Relaxed structures: MgZr3N

One point defect at a time was put into MgZr3N: N vacancy; Mg vacancy; Mg-on-Zr antisite. The perfect cell has 35 atoms. Its lattice was held, and the atoms relaxed.

MgZr3N (Pm-3m), relaxed in BEEF-vdW (VASP):
{"group": "Pm-3m", "cell": {"a": 4.531}, "sites": [["Mg", "1a", 0, 0, 0], ["N", "1b", 0.5, 0.5, 0.5], ["Zr", "3c", 0, 0.5, 0.5]]}

A neutral N vacancy in MgZr3N (Pm-3m), 35-atom cell, relaxed in r2SCAN (our DFT code):
{"group": "R-3", "cell": {"a": 16.907, "c": 7.826}, "sites": [["Mg", "3a", 0, 0, 0], ["Mg", "18f", 0.0475, 0.2372, 0.6653], ["N", "18f", 0.0484, 0.2396, 0.1639], ["Zr", "9e", 0, 0.5, 0], ["Zr", "18f", 0.0236, 0.1181, 0.3328], ["Zr", "18f", 0.0246, 0.6195, 0.3356], ["Zr", "18f", 0.0709, 0.8575, 0.0005]]}

A neutral N vacancy in MgZr3N (Pm-3m), 35-atom cell, relaxed in PBEsol (our DFT code):
{"group": "R-3", "cell": {"a": 16.76, "c": 7.759}, "sites": [["Mg", "3a", 0, 0, 0], ["Mg", "18f", 0.0475, 0.2375, 0.6657], ["N", "18f", 0.0482, 0.239, 0.165], ["Zr", "9e", 0, 0.5, 0], ["Zr", "18f", 0.0237, 0.1185, 0.3326], ["Zr", "18f", 0.0244, 0.6192, 0.3348], ["Zr", "18f", 0.0709, 0.8575, 0.0004]]}

A neutral N vacancy in MgZr3N (Pm-3m), 35-atom cell, relaxed in BEEF-vdW (VASP):
{"group": "R-3", "cell": {"a": 16.953, "c": 7.848}, "sites": [["Mg", "3a", 0, 0, 0], ["Mg", "18f", 0.0475, 0.2374, 0.6656], ["N", "18f", 0.0483, 0.2392, 0.1646], ["Zr", "9e", 0, 0.5, 0], ["Zr", "18f", 0.0236, 0.1181, 0.3331], ["Zr", "18f", 0.0245, 0.6194, 0.3352], ["Zr", "18f", 0.0709, 0.8575, 0.0005]]}

A neutral Mg vacancy in MgZr3N (Pm-3m), 35-atom cell, relaxed in r2SCAN (our DFT code):
{"group": "R-3", "cell": {"a": 16.907, "c": 7.826}, "sites": [["Mg", "18f", 0.0478, 0.2382, 0.666], ["N", "3b", 0, 0, 0.5], ["N", "18f", 0.0473, 0.2368, 0.1658], ["Zr", "9e", 0, 0.5, 0], ["Zr", "18f", 0.0236, 0.619, 0.3338], ["Zr", "18f", 0.0236, 0.1189, 0.3336], ["Zr", "18f", 0.0712, 0.8571, 0.0005]]}

A neutral Mg vacancy in MgZr3N (Pm-3m), 35-atom cell, relaxed in PBEsol (our DFT code):
{"group": "R-3", "cell": {"a": 16.76, "c": 7.759}, "sites": [["Mg", "18f", 0.0478, 0.2384, 0.6653], ["N", "3b", 0, 0, 0.5], ["N", "18f", 0.0474, 0.2371, 0.1661], ["Zr", "9e", 0, 0.5, 0], ["Zr", "18f", 0.0233, 0.6184, 0.335], ["Zr", "18f", 0.0233, 0.1187, 0.3333], ["Zr", "18f", 0.0708, 0.8576, 0.001]]}

A neutral Mg vacancy in MgZr3N (Pm-3m), 35-atom cell, relaxed in BEEF-vdW (VASP):
{"group": "R-3", "cell": {"a": 16.953, "c": 7.848}, "sites": [["Mg", "18f", 0.0478, 0.2384, 0.6655], ["N", "3b", 0, 0, 0.5], ["N", "18f", 0.0474, 0.237, 0.166], ["Zr", "9e", 0, 0.5, 0], ["Zr", "18f", 0.0234, 0.6186, 0.3346], ["Zr", "18f", 0.0235, 0.1188, 0.3334], ["Zr", "18f", 0.071, 0.8574, 0.0007]]}

A neutral Mg-on-Zr antisite in MgZr3N (Pm-3m), 35-atom cell, relaxed in r2SCAN (our DFT code):
35
Lattice="4.5185 -4.5185 -4.5185 -4.5185 0 -9.0369 9.0369 4.5185 0" pbc="T T T"
N -2.169 -2.262 -11.297
Mg 0 -2.259 -11.296
N 2.169 -2.257 -11.295
Zr 4.497 -2.26 -11.284
Zr 6.816 0.008 -11.3
Mg 4.52 0 -9.052
Zr 2.221 -2.258 -9.048
Mg -0.012 0.019 -9.013
Mg 9.038 -0.012 -9.023
Zr 2.259 2.259 -9.037
Zr 6.809 2.256 -9.049
N 2.259 -2.259 -6.778
Zr 4.524 -2.255 -6.783
N 6.782 -2.261 -6.775
Zr -2.288 0.01 -6.776
Zr 2.261 0.001 -6.78
Zr 6.778 0 -6.778
Zr 11.295 -0.001 -6.776
N 2.248 2.263 -6.78
Zr 4.514 2.263 -6.791
N 6.774 2.261 -6.78
Zr 9.031 2.255 -6.772
Zr 2.297 -2.261 -4.508
Zr 6.747 -2.256 -4.506
Mg 0 0 -4.518
Mg 4.518 0.012 -4.532
Mg 9.035 0 -4.504
Zr 2.27 2.261 -4.522
Zr 6.766 2.258 -4.515
Zr 2.288 -0.01 -2.261
Zr 6.739 -0.008 -2.255
N 6.788 2.255 -2.257
Zr 9.058 2.26 -2.271
Zr 4.522 2.255 -2.246
Mg 9.049 4.5 -0.024

A neutral Mg-on-Zr antisite in MgZr3N (Pm-3m), 35-atom cell, relaxed in PBEsol (our DFT code):
35
Lattice="4.4794 -4.4794 -4.4794 -4.4794 0 -8.9588 8.9588 4.4794 0" pbc="T T T"
N -2.164 -2.241 -11.199
Mg 0 -2.24 -11.198
N 2.164 -2.239 -11.197
Zr 4.462 -2.24 -11.186
Zr 6.752 0.007 -11.203
Zr 2.206 -2.238 -8.967
Mg 4.481 0.001 -8.972
Zr 2.24 2.24 -8.959
Zr 6.746 2.238 -8.969
Mg -0.01 0.015 -8.938
Mg 8.959 -0.01 -8.948
N 2.24 -2.24 -6.719
Zr 4.484 -2.236 -6.726
N 6.724 -2.241 -6.716
Zr -2.265 0.007 -6.719
Zr 2.242 0 -6.721
Zr 6.719 0 -6.719
Zr 11.197 0 -6.718
N 2.23 2.243 -6.72
Zr 4.474 2.243 -6.732
N 6.714 2.241 -6.722
Zr 8.954 2.236 -6.712
Zr 2.273 -2.241 -4.471
Zr 6.692 -2.238 -4.469
Mg 0 0 -4.479
Mg 4.479 0.01 -4.49
Mg 8.957 -0.001 -4.466
Zr 2.251 2.241 -4.481
Zr 6.708 2.238 -4.477
Zr 8.976 2.24 -2.252
Zr 2.265 -0.007 -2.24
Zr 6.686 -0.007 -2.236
Zr 4.485 2.237 -2.227
N 6.729 2.237 -2.238
Mg 8.969 4.464 -0.021

A neutral Mg-on-Zr antisite in MgZr3N (Pm-3m), 35-atom cell, relaxed in BEEF-vdW (VASP):
35
Lattice="4.531 -4.531 -4.531 -4.531 0 -9.0619 9.0619 4.531 0" pbc="T T T"
N -2.178 -2.267 -11.329
Mg 0 -2.265 -11.327
N 2.178 -2.264 -11.326
Zr 4.512 -2.265 -11.315
Zr 6.833 0.008 -11.332
Zr 2.229 -2.264 -9.072
Mg 4.533 0 -9.076
Zr 2.265 2.265 -9.062
Zr 6.826 2.263 -9.074
Mg -0.011 0.016 -9.04
Mg 9.062 -0.011 -9.05
N 2.265 -2.265 -6.796
Zr 4.536 -2.262 -6.805
N 6.801 -2.267 -6.794
Zr -2.294 0.009 -6.795
Zr 2.267 0 -6.798
Zr 6.796 0 -6.796
Zr 11.326 0 -6.795
N 2.255 2.269 -6.798
Zr 4.527 2.269 -6.811
N 6.792 2.267 -6.799
Zr 9.057 2.262 -6.788
Zr 2.302 -2.267 -4.521
Zr 6.767 -2.263 -4.519
Mg 0 0 -4.531
Mg 4.531 0.011 -4.543
Mg 9.06 0 -4.517
Zr 2.277 2.267 -4.534
Zr 6.785 2.264 -4.528
Zr 2.294 -0.009 -2.267
Zr 6.76 -0.008 -2.261
Zr 4.535 2.262 -2.251
N 6.807 2.262 -2.264
Zr 9.081 2.265 -2.278
Mg 9.073 4.515 -0.022
